Relaxed structures from a DFT study of the aqueous cleavage of the Si-O bond of Si(CH3)3-OSi(OH)3 (a cluster model of a silylated oxide or low-k film) by F⁻ with NH4⁺; 3 further explicit waters, its parts already together

They can include metastable forms and fragments. Learned potentials proposed many of the starting structures.

The reactants' complex (3 C, 1 F, 22 H, 1 N, 7 O and 2 Si atoms, singlet), relaxed in B3LYP-D4 in a continuum of water:
36
pbc="F F F"
C 2.894 2.022 -0.49
Si 1.047 1.884 -0.29
C 0.129 2.821 -1.609
C 0.506 2.402 1.415
O 0.606 0.269 -0.478
Si 1.224 -1.239 -0.353
O 2.563 -1.415 -1.282
O 1.598 -1.566 1.199
O 0.147 -2.298 -0.968
F -2.471 -1.63 1.848
N -2.329 -0.088 -0.281
O -1.914 -1.62 -2.687
O -1.407 -3.647 0.66
O -0.268 -0.869 2.97
H 3.423 1.414 0.263
H 3.215 3.069 -0.361
H 3.215 1.689 -1.491
H 0.342 3.901 -1.539
H -0.96 2.682 -1.504
H 0.424 2.479 -2.615
H -0.573 2.224 1.555
H 0.7 3.475 1.579
H 1.051 1.835 2.188
H 3.298 -0.795 -1.162
H 0.924 -1.304 1.891
H -0.405 -2.848 -0.331
H -2.963 0.716 -0.257
H -1.349 0.238 -0.297
H -2.476 -0.636 -1.149
H -2.465 -0.7 0.577
H -1.12 -1.927 -2.191
H -2.402 -2.428 -2.905
H -1.845 -2.907 1.175
H -0.921 -4.17 1.315
H -1.146 -1.131 2.567
H -0.295 0.097 3.036

The products' complex (3 C, 1 F, 22 H, 1 N, 7 O and 2 Si atoms, singlet), relaxed in B3LYP-D4 in a continuum of water:
36
pbc="F F F"
C -0.942 -1.172 -2.588
Si -1.125 -2.014 -0.947
C -2.11 -3.583 -1.028
C 0.486 -2.206 -0.048
O 0.495 1.664 1.018
Si -0.299 2.405 -0.154
O -0.585 4.016 0.111
O 0.486 2.317 -1.6
O -1.855 1.859 -0.301
F -2.027 -0.965 -0.007
N -0.638 -0.134 2.545
O 2.89 0.611 0.736
O 1.327 3.108 3.127
O 2.394 0.383 -1.93
H -0.446 -0.195 -2.479
H -1.922 -1.016 -3.068
H -0.326 -1.794 -3.259
H -3.093 -3.414 -1.496
H -2.266 -4.006 -0.023
H -1.569 -4.331 -1.632
H 0.34 -2.669 0.941
H 1.165 -2.851 -0.63
H 0.977 -1.231 0.089
H 0.184 4.603 0.08
H 1.146 1.592 -1.736
H -1.993 0.9 -0.22
H -1.411 -0.574 2.033
H -1.002 0.29 3.404
H -0.17 0.622 1.912
H 0.044 -0.858 2.795
H 3.543 1.3 0.928
H 1.994 1.05 0.866
H 0.658 3.79 3.281
H 0.995 2.605 2.334
H 1.979 -0.481 -2.072
H 2.676 0.379 -0.98

An intermediate (3 C, 1 F, 22 H, 1 N, 7 O and 2 Si atoms, singlet), relaxed in B3LYP-D4 in a continuum of water:
36
pbc="F F F"
C 0.532 0.37 1.428
Si -0.406 1.185 0
C -1.895 2.265 0.409
C 0.191 1.225 -1.792
O -1.357 -0.387 -0.286
Si -2.682 -1.086 0.29
O -2.554 -2.718 0.306
O -4.025 -0.713 -0.597
O -3.055 -0.647 1.837
F 0.755 2.731 0.269
N 3.251 1.841 0.058
O 3.133 -0.8 -0.977
O 0.647 -2.028 -1.07
O -0.106 -3.746 0.93
H 1.054 1.089 2.075
H -0.164 -0.216 2.049
H 1.28 -0.339 1.037
H -1.72 3.312 0.12
H -2.09 2.257 1.496
H -2.81 1.92 -0.097
H -0.425 0.594 -2.449
H 1.232 0.876 -1.877
H 0.166 2.257 -2.175
H -1.695 -3.113 0.601
H -3.936 -0.726 -1.561
H -3.155 0.295 2.034
H 3.705 1.837 0.977
H 3.814 2.409 -0.584
H 3.196 0.86 -0.305
H 2.279 2.251 0.145
H 2.24 -1.222 -1.001
H 3.688 -1.417 -0.477
H -0.122 -1.432 -0.855
H 0.463 -2.381 -1.953
H 0.319 -3.193 0.23
H 0.248 -3.41 1.767
